Relaxed crystal structures

Li5TlS4 (P-3m1), relaxed in PBEsol:
{"group": "P-3m1", "cell": {"a": 4.015, "c": 26.2}, "sites": [["Li", "2d", "2/3", "1/3", 0.0312], ["Li", "2c", 0, 0, 0.0933], ["Li", "2d", "1/3", "2/3", 0.1555], ["Li", "2d", "2/3", "1/3", 0.2147], ["Li", "2c", 0, 0, 0.2855], ["Tl", "2d", "2/3", "1/3", 0.4], ["S", "2d", "1/3", "2/3", 0.0622], ["S", "2c", 0, 0, 0.1868], ["S", "2d", "2/3", "1/3", 0.3071], ["S", "2d", "1/3", "2/3", 0.4443]]}
